Relaxed structures: Fm-3m Ag(111) on R-3m YOF(0001)

7 cells of Ag(111) on 4 of YOF(0001), with [3-1-2] along [1-210]; the film is strained by −0.9% and −0.9% in the plane and +0.8% along its normal. The learned potential PET-MAD placed the film on the substrate, for up to three pairs of terminations. DFT then relaxed up to 6 Å on each side of the interface, with the rest of the substrate held and the rest of the film rigid, and the same atoms of each slab alone.

The strained slab of Fm-3m Ag(111) alone (Ag35), relaxed in r2SCAN+rVV10:
35
Lattice="7.5721 0 0 -3.786 6.5576 0 0 0 23.04" pbc="T T F"
Ag 0.086 0.139 6.772
Ag 2.792 1.077 6.772
Ag 5.495 2.012 6.779
Ag 0.626 2.949 6.771
Ag 3.332 3.886 6.782
Ag -1.534 4.825 6.772
Ag 1.17 5.76 6.771
Ag 6.038 0.453 9.158
Ag 1.17 1.391 9.157
Ag 3.874 2.329 9.165
Ag -0.994 3.264 9.157
Ag 1.708 4.202 9.158
Ag 4.416 5.14 9.159
Ag -0.45 6.075 9.157
Ag 4.411 0.769 11.523
Ag -0.457 1.705 11.523
Ag 2.247 2.642 11.523
Ag 4.952 3.579 11.523
Ag 0.084 4.516 11.523
Ag 2.788 5.453 11.523
Ag -2.079 6.389 11.523
Ag 0.089 0.143 13.89
Ag 2.793 1.08 13.89
Ag 5.497 2.017 13.89
Ag 0.629 2.954 13.89
Ag 3.334 3.89 13.89
Ag -1.534 4.827 13.89
Ag 1.17 5.764 13.89
Ag 6.036 0.457 16.269
Ag 1.168 1.394 16.269
Ag 3.872 2.33 16.269
Ag -0.995 3.267 16.269
Ag 1.709 4.204 16.269
Ag 4.413 5.141 16.269
Ag -0.455 6.078 16.269
